Relaxed structures from a DFT study of N on O's site in amorphous In-Ga-Zn oxide (In:Ga:Zn = 1:4:1)

They can include metastable forms and reference structures, such as a clean host or a free molecule. Learned potentials proposed many of the starting structures, and made any amorphous part.

A periodic cell (Ga48In12NO101Zn12, charge -1), relaxed in HSE06:
174
Lattice="12.9088 0 0 0 12.9088 0 0 0 12.9088" pbc="T T T"
In 2.756 10.093 0
In 1.259 0.158 0.219
O 8.125 1.165 0.156
O 10.839 9.283 0.361
O 6.815 6.006 0.543
Ga 7.227 4.127 0.552
O 4.759 10.839 0.58
O 12.511 1.3 0.722
O 0.09 3.749 0.922
Zn 10.934 0.163 0.959
Ga 6.195 9.744 0.963
Ga 0.885 5.408 1.107
Ga 4.448 12.565 1.117
O 10.147 2.064 1.218
O 7.8 10.68 1.213
O 12.808 11.517 1.152
Ga 8.883 6.552 1.262
O 4.235 6.733 1.412
O 3.87 2.913 1.538
O 2.673 12.437 1.518
In 11.884 7.94 1.56
O 8.78 4.753 1.67
O 6.948 2.789 1.844
Ga 8.509 1.707 2.048
Ga 11.777 2.713 1.971
O 2.36 9.671 1.976
O 0.65 6.914 2.123
Ga 6.016 6.98 2.1
O 7.747 7.714 2.159
O 10.278 7.044 2.423
O 5.439 8.853 2.44
Ga 0.791 10.594 2.52
O 4.877 0.38 2.744
O 9.258 12.837 2.716
Ga 2.598 3.157 2.837
O 1.76 4.757 2.812
Zn 3.562 5.782 3.028
Ga 8.387 11.124 2.957
In 5.375 2.435 3.071
O 11.354 4.12 3.126
Ga 3.662 9.014 3.063
O 12.719 9.164 3.112
Ga 9.524 4.369 3.315
O 1.841 1.636 3.439
O 11.879 1.39 3.455
Zn 2.863 12.858 3.525
O 5.535 6.026 3.591
O 8.926 2.614 3.681
O 2.889 7.478 3.796
Ga 0.892 7.769 3.847
O 9.457 9.969 3.831
O 1.354 11.614 3.906
In 9.02 7.87 3.95
O 6.897 11.178 4.011
Ga 10.569 0.24 4.083
O 3.988 3.721 4.054
Zn 0.004 4.75 4.155
O 4.188 10.115 4.429
Zn 5.71 12.571 4.385
O 8.857 5.655 4.479
Zn 6.107 9.48 4.539
Ga 0.418 1.611 4.605
O 11.474 11.659 4.608
O 6.254 1.526 4.791
O 12.751 6.524 4.781
O 7.21 7.977 5.064
Ga 6.023 6.558 5.296
O 3.953 12.751 5.336
O 0.455 3.268 5.353
In 8.091 1.966 5.534
O 10.418 8.308 5.518
O 1.448 8.566 5.469
Ga 10.612 10.171 5.462
Ga 0.354 11.478 5.462
O 9.695 0.68 5.618
Ga 2.962 7.526 5.835
Ga 3.936 4.351 5.851
Ga 3.519 11.011 5.909
O 0.524 0.4 5.98
O 4.784 7.753 6.002
Ga 11.663 7.133 6.101
O 5.644 4.946 6.225
O 2.699 5.696 6.165
Ga 8.914 5.367 6.285
O 12.347 10.186 6.461
Zn 4.362 1.326 6.611
O 8.265 3.668 6.58
O 1.861 10.987 6.63
O 3.109 2.923 6.658
O 10.637 5.709 6.694
O 9.508 10.95 6.821
Ga 1.349 3.395 6.981
O 4.746 10.404 7.14
Ga 0.988 9.374 7.244
Ga 10.055 12.71 7.253
O 7.68 6.032 7.502
O 5.817 2.424 7.586
Ga 6.722 4.11 7.693
O 0.389 4.756 7.731
O 12.483 7.648 7.733
O 2.416 8.113 7.678
Zn 5.359 8.581 7.679
Ga 0.353 0.398 7.855
O 8.635 0.915 8.017
Zn 11.405 4.784 8.148
In 1.539 6.332 8.193
N 11.534 0.059 8.292
O 0.891 2.168 8.318
O 4.449 0.271 8.354
In 8.616 10.081 8.516
Ga 5.013 11.47 8.605
O 10.945 3.022 8.666
O 9.509 8.142 8.737
O 6.99 8.757 8.808
O 6.863 11.462 8.756
Ga 7.916 7.149 8.936
Ga 9.29 2.36 9.031
O 4.595 7.489 9.101
Ga 11.21 7.573 9.091
Ga 5.241 1.75 9.198
O 8.038 3.638 9.19
O 1.33 9.79 9.245
O 1.549 12.735 9.171
O 5.751 4.548 9.284
O 2.834 5.095 9.31
Ga 7.869 12.821 9.479
Ga 12.481 2.628 9.56
Ga 4.476 5.767 9.645
O 10.983 5.861 9.708
O 9.299 11.661 9.692
In 3.076 8.732 9.766
O 4.515 10.346 9.993
Zn 2.26 1.315 10.151
Ga 1.107 11.305 10.203
O 6.679 1.142 10.256
O 3.902 2.279 10.315
O 1.267 7.062 10.256
In 11.019 12.727 10.316
O 7.458 6.277 10.529
O 9.468 1.36 10.624
Ga 7.092 4.277 10.64
O 11.517 8.379 10.723
O 0.256 3.89 10.756
Zn 1.668 5.133 10.85
Zn 6.296 9.998 10.75
O 12.502 1.319 10.854
O 12.357 11.296 11.004
O 8.669 9.531 11.367
O 4.774 6.144 11.471
Ga 0.23 7.818 11.532
O 7.149 11.747 11.618
In 10.945 5.301 11.681
Ga 10.005 8.444 11.83
O 2.092 11.663 11.755
Ga 6.404 6.94 11.883
O 3.149 8.378 11.889
Ga 6.71 0.594 12.045
O 11.022 3.326 12.021
O 8.432 3.939 12
O 1.94 1.91 12.127
O 5.944 3.63 12.093
Ga 9.44 2.37 12.218
Ga 12.892 2.669 12.227
O 6.219 8.709 12.32
In 4.061 2.655 12.376
Ga 8.666 11.048 12.414
O 9.598 6.764 12.461
O 0.586 9.231 12.636
Ga 12.066 10.532 12.64
O 10.309 11.87 12.559
O 5.037 0.781 12.724
O 2.223 5.438 12.707
O 12.453 6.448 12.677
Ga 3.516 6.745 12.671
